Relaxed structures from a DFT study of interstitial C next to interstitial O in SiC (P63mc)

They can include metastable forms and reference structures, such as a clean host or a free molecule. Learned potentials proposed many of the starting structures, and made any amorphous part.

A periodic cell (C201OSi200), relaxed in r2SCAN:
402
Lattice="15.3894 0 0 -7.6947 13.3276 0 0 0 20.1543" pbc="T T T"
Si 1.536 2.653 -0.002
Si 10.77 2.651 0
Si 13.849 2.652 0.002
Si -0.001 5.314 -0.001
Si 3.076 5.32 0
Si 6.154 5.322 0.002
Si 9.229 5.317 0
Si 12.308 5.313 -0.002
Si 4.616 7.988 0.002
Si 7.693 7.987 0.001
Si 6.154 10.653 0
Si 4.614 13.317 0
Si 7.691 13.317 -0.002
C -1.552 13.219 1.736
C 4.614 2.657 1.846
C -3.088 10.584 1.809
C 0 10.608 1.839
C -4.636 13.322 1.846
C 1.549 2.65 1.892
C 7.688 2.649 1.85
C 10.759 2.648 1.894
C 13.849 2.651 1.893
C 0.001 5.311 1.888
C 3.081 5.313 1.89
C 6.154 5.319 1.899
C 9.223 5.306 1.892
C 12.307 5.309 1.888
C -1.541 7.962 1.872
C 1.54 7.972 1.881
C 4.615 7.987 1.891
C 7.692 7.986 1.891
C 10.764 7.963 1.877
C 3.074 10.651 1.885
C 6.154 10.654 1.889
C 9.233 10.65 1.882
C 1.539 13.318 1.867
C 4.611 13.317 1.89
C 7.692 13.318 1.888
Si 6.146 1.698 2.178
Si -3.142 12.345 2.37
Si 0.025 12.372 2.418
Si 0.004 1.766 2.524
Si 3.094 1.763 2.522
Si 9.214 1.763 2.524
Si 12.306 1.766 2.524
Si -1.54 4.427 2.522
Si 1.542 4.428 2.524
Si 4.619 4.432 2.531
Si 7.684 4.424 2.532
Si 10.766 4.426 2.525
Si -3.083 7.084 2.514
Si 0 7.086 2.515
Si 3.079 7.094 2.521
Si 6.154 7.102 2.527
Si 9.226 7.087 2.52
Si -4.629 9.735 2.5
Si -1.544 9.734 2.485
Si 1.542 9.745 2.506
Si 4.615 9.767 2.521
Si 7.693 9.766 2.52
Si -6.16 12.429 2.521
Si 3.074 12.428 2.52
Si 6.154 12.432 2.522
O 6.144 1.23 3.767
C -3.205 12.248 4.22
C 0.026 12.342 4.32
C 0.011 1.774 4.419
C 3.127 1.785 4.428
C 9.204 1.779 4.432
C 12.308 1.774 4.42
C -1.539 4.434 4.417
C 1.543 4.437 4.421
C 10.768 4.434 4.422
C 4.601 4.482 4.43
C 7.7 4.459 4.435
C -3.082 7.09 4.411
C 0.002 7.093 4.411
C 3.074 7.117 4.416
C 6.155 7.117 4.421
C 9.227 7.1 4.416
C -4.643 9.721 4.398
C -1.542 9.736 4.387
C 1.544 9.751 4.402
C 4.613 9.78 4.415
C 7.694 9.778 4.414
C -6.14 12.448 4.415
C 3.055 12.444 4.417
C 6.153 12.442 4.416
Si -1.634 13.019 4.568
Si 9.196 -0.001 5.045
Si -1.534 2.66 5.044
Si 0.001 5.321 5.043
Si 12.312 5.32 5.043
Si -1.54 7.972 5.032
Si 1.537 7.989 5.039
Si 4.613 8.004 5.043
Si 7.695 8.003 5.043
Si 10.763 7.973 5.038
Si -3.107 10.578 5.002
Si 0.005 10.608 5.022
Si -6.152 10.665 5.034
Si 3.07 10.663 5.037
Si 6.155 10.666 5.039
Si -7.684 13.324 5.041
Si -4.554 13.326 5.047
Si 4.61 13.325 5.042
C 6.164 1.93 5.07
Si 1.552 2.661 5.052
Si 10.773 2.662 5.054
Si 6.152 5.348 5.059
Si 9.241 5.343 5.053
Si 3.063 5.356 5.052
Si 4.533 2.783 5.21
Si 7.795 2.762 5.211
C 5.762 0.724 5.914
C 0.007 0.007 6.929
C 3.085 0 6.936
C 9.238 0.02 6.935
C 12.318 0.007 6.929
C -1.535 2.67 6.931
C 1.543 2.678 6.943
C 10.779 2.68 6.945
C -3.074 5.338 6.932
C -0.001 5.339 6.932
C 3.06 5.366 6.944
C 6.161 5.356 6.947
C 9.248 5.356 6.945
C -4.607 8.011 6.927
C -1.537 8.005 6.921
C 1.532 8.014 6.927
C 4.615 8.011 6.931
C 7.7 8.01 6.931
C -6.147 10.67 6.924
C -3.064 10.695 6.897
C -0.001 10.678 6.911
C 3.075 10.674 6.927
C 6.159 10.671 6.928
C 7.749 2.731 7.068
C 4.566 2.784 7.069
C 6.238 0.108 7.22
Si 4.615 0.944 7.549
Si -3.068 8.91 7.549
Si 1.55 0.892 7.564
Si 10.786 0.898 7.564
Si 13.858 0.893 7.56
Si 0 3.56 7.564
Si 3.042 3.612 7.633
Si 6.153 3.601 7.634
Si 9.274 3.601 7.63
Si 12.321 3.562 7.566
Si -1.537 6.23 7.56
Si 1.528 6.245 7.566
Si 4.612 6.238 7.571
Si 7.703 6.24 7.571
Si 10.785 6.241 7.567
Si -0.003 8.904 7.553
Si 3.074 8.899 7.559
Si 6.158 8.897 7.56
Si 9.24 8.899 7.557
Si -4.609 11.57 7.558
Si -1.522 11.602 7.568
Si 1.536 11.568 7.559
Si 4.619 11.559 7.558
Si 7.703 11.559 7.557
Si 7.771 0.944 7.69
C -3.073 8.907 9.446
C -0.002 8.906 9.45
C 1.534 0.904 9.461
C 4.58 0.934 9.497
C 10.781 0.901 9.463
C 13.853 0.897 9.456
C -0.004 3.566 9.46
C 3.05 3.591 9.509
C 6.16 3.576 9.512
C 9.262 3.587 9.507
C 12.319 3.566 9.461
C -1.538 6.234 9.455
C 1.532 6.241 9.461
C 4.615 6.233 9.467
C 7.7 6.234 9.467
C 10.782 6.239 9.461
C 3.077 8.898 9.455
C 6.157 8.896 9.456
C 9.238 8.898 9.453
C -4.612 11.568 9.455
C -1.535 11.576 9.461
C 1.539 11.57 9.458
C 4.619 11.56 9.454
C 7.698 11.56 9.453
C 7.737 0.927 9.551
Si 0.003 0.01 10.077
Si 3.078 0.025 10.09
Si 6.142 0.043 10.076
Si 9.252 0.014 10.114
Si 12.317 0.009 10.08
Si -1.536 2.674 10.081
Si 1.528 2.678 10.097
Si 4.599 2.687 10.108
Si 7.713 2.7 10.128
Si 10.787 2.678 10.098
Si -3.073 5.344 10.081
Si -0.002 5.344 10.08
Si 3.068 5.358 10.101
Si 6.157 5.352 10.101
Si 9.245 5.358 10.101
Si -4.61 8.016 10.075
Si -1.538 8.013 10.072
Si 1.534 8.015 10.077
Si 4.617 8.01 10.081
Si 7.699 8.011 10.08
Si -6.149 10.677 10.074
Si -3.073 10.685 10.075
Si -0.002 10.684 10.078
Si 3.078 10.675 10.077
Si 6.159 10.672 10.076
C -0.001 0.006 11.969
C 3.07 0.005 11.98
C 6.155 0.014 11.974
C 9.247 0.004 11.993
C 12.315 0.005 11.97
C -1.538 2.67 11.971
C 1.533 2.671 11.982
C 4.613 2.685 11.994
C 7.701 2.686 12.003
C 10.78 2.671 11.983
C -3.076 5.338 11.969
C -0.001 5.338 11.969
C 3.076 5.349 11.984
C 6.157 5.349 11.986
C 9.237 5.348 11.984
C -4.614 8.007 11.964
C -1.538 8.005 11.962
C 1.538 8.008 11.966
C 4.617 8.008 11.97
C 7.696 8.008 11.97
C -6.156 10.67 11.965
C -3.077 10.672 11.965
C 0.002 10.673 11.967
C 3.08 10.67 11.967
C 6.157 10.67 11.966
Si -0.002 1.78 12.603
Si 3.076 1.784 12.604
Si 6.154 1.79 12.606
Si 9.239 1.785 12.612
Si 12.316 1.78 12.604
Si -1.538 4.447 12.598
Si 1.538 4.45 12.602
Si 4.616 4.458 12.61
Si 7.696 4.46 12.615
Si 10.775 4.451 12.604
Si -3.077 7.116 12.593
Si 0 7.115 12.593
Si 3.077 7.122 12.602
Si 6.156 7.122 12.604
Si 9.236 7.122 12.601
Si -4.616 9.783 12.591
Si -1.539 9.782 12.59
Si 1.54 9.783 12.593
Si 4.618 9.782 12.597
Si 7.696 9.782 12.595
Si -6.158 12.444 12.599
Si -3.079 12.45 12.594
Si -0.001 12.449 12.596
Si 3.085 12.442 12.606
Si 6.158 12.444 12.597
C -0.003 1.776 14.497
C 3.075 1.778 14.497
C 6.155 1.78 14.498
C 9.236 1.778 14.502
C 12.314 1.776 14.498
C -1.539 4.442 14.494
C 1.539 4.445 14.496
C 10.772 4.444 14.497
C 4.616 4.451 14.502
C 7.694 4.451 14.504
C -3.079 7.108 14.488
C 0.001 7.108 14.488
C 3.079 7.113 14.495
C 6.155 7.115 14.498
C 9.232 7.112 14.494
C -4.621 9.773 14.485
C -1.539 9.772 14.484
C 1.543 9.774 14.487
C 4.618 9.775 14.493
C 7.693 9.775 14.492
C -6.161 12.437 14.493
C -3.08 12.439 14.489
C 0.001 12.439 14.49
C 3.083 12.437 14.498
C 6.155 12.438 14.493
Si 6.154 -0.001 15.104
Si -1.539 2.664 15.118
Si 1.536 2.666 15.113
Si 4.615 2.669 15.11
Si 7.695 2.669 15.112
Si 10.775 2.665 15.116
Si -3.078 5.331 15.114
Si 0 5.331 15.114
Si 3.077 5.336 15.116
Si 6.155 5.338 15.119
Si 9.234 5.335 15.117
Si -1.539 7.994 15.104
Si 1.54 7.997 15.111
Si 4.617 8 15.118
Si 7.694 7.999 15.117
Si 10.77 7.996 15.109
Si -3.082 10.659 15.099
Si 0.003 10.659 15.1
Si 3.08 10.66 15.114
Si 6.156 10.662 15.115
Si 9.231 10.661 15.11
Si -4.621 13.326 15.106
Si 1.542 13.325 15.11
Si 4.619 13.326 15.118
Si 7.692 13.325 15.115
C 1.535 2.661 17
C 4.614 2.664 16.997
C 7.694 2.662 16.999
C 10.774 2.66 17.004
C 13.849 2.66 17.008
C 0 5.324 17.004
C 3.077 5.329 17.004
C 6.154 5.331 17.006
C 9.232 5.327 17.005
C 12.31 5.323 17.004
C -1.539 7.983 16.991
C 1.541 7.987 16.999
C 4.616 7.992 17.008
C 7.693 7.992 17.007
C 10.767 7.985 16.996
C -3.086 10.646 16.982
C 0.006 10.647 16.984
C 3.079 10.654 17.003
C 6.154 10.656 17.005
C 9.229 10.654 16.999
C -4.623 13.32 16.992
C -1.541 13.316 16.989
C 1.542 13.319 16.996
C 4.617 13.321 17.006
C 7.691 13.321 17.003
Si 1.533 0.883 17.624
Si 4.61 0.881 17.606
Si 7.697 0.88 17.608
Si 10.774 0.882 17.629
Si 13.849 0.882 17.636
Si -0.002 3.547 17.635
Si 9.236 3.549 17.624
Si 12.311 3.546 17.636
Si 3.071 3.551 17.622
Si 6.154 3.552 17.621
Si -1.54 6.208 17.629
Si 1.538 6.211 17.632
Si 4.615 6.215 17.637
Si 7.693 6.215 17.636
Si 10.77 6.21 17.632
Si -3.081 8.865 17.611
Si 0 8.868 17.617
Si 3.077 8.878 17.633
Si 6.155 8.88 17.637
Si 9.232 8.877 17.631
Si -4.621 11.54 17.616
Si -1.54 11.523 17.589
Si 1.539 11.541 17.621
Si 4.616 11.544 17.634
Si 7.693 11.544 17.632
C 1.53 0.881 19.516
C 4.611 0.874 19.494
C 7.693 0.872 19.498
C 10.772 0.878 19.524
C 13.847 0.877 19.532
C -0.002 3.54 19.532
C 3.067 3.548 19.515
C 6.154 3.547 19.515
C 9.238 3.544 19.518
C 12.309 3.538 19.533
C -1.541 6.196 19.525
C 1.538 6.203 19.528
C 4.616 6.21 19.534
C 7.692 6.209 19.534
C 10.768 6.199 19.528
C -3.083 8.844 19.498
C 0 8.853 19.509
C 3.076 8.873 19.53
C 6.154 8.876 19.533
C 9.232 8.872 19.527
C -4.619 11.535 19.51
C -1.542 11.494 19.464
C 1.536 11.536 19.517
C 4.614 11.541 19.53
C 7.693 11.541 19.529
Si -1.544 13.262 20.04
Si 4.601 2.662 20.103
Si 7.703 2.659 20.105
Si -1.542 7.969 20.137
Si 1.539 7.977 20.147
Si 10.768 7.973 20.143
Si -3.084 10.613 20.094
Si -0.001 10.624 20.111
Si 3.076 10.65 20.149
Si 9.232 10.65 20.147
Si -4.63 13.32 20.117
Si 1.54 13.316 20.129
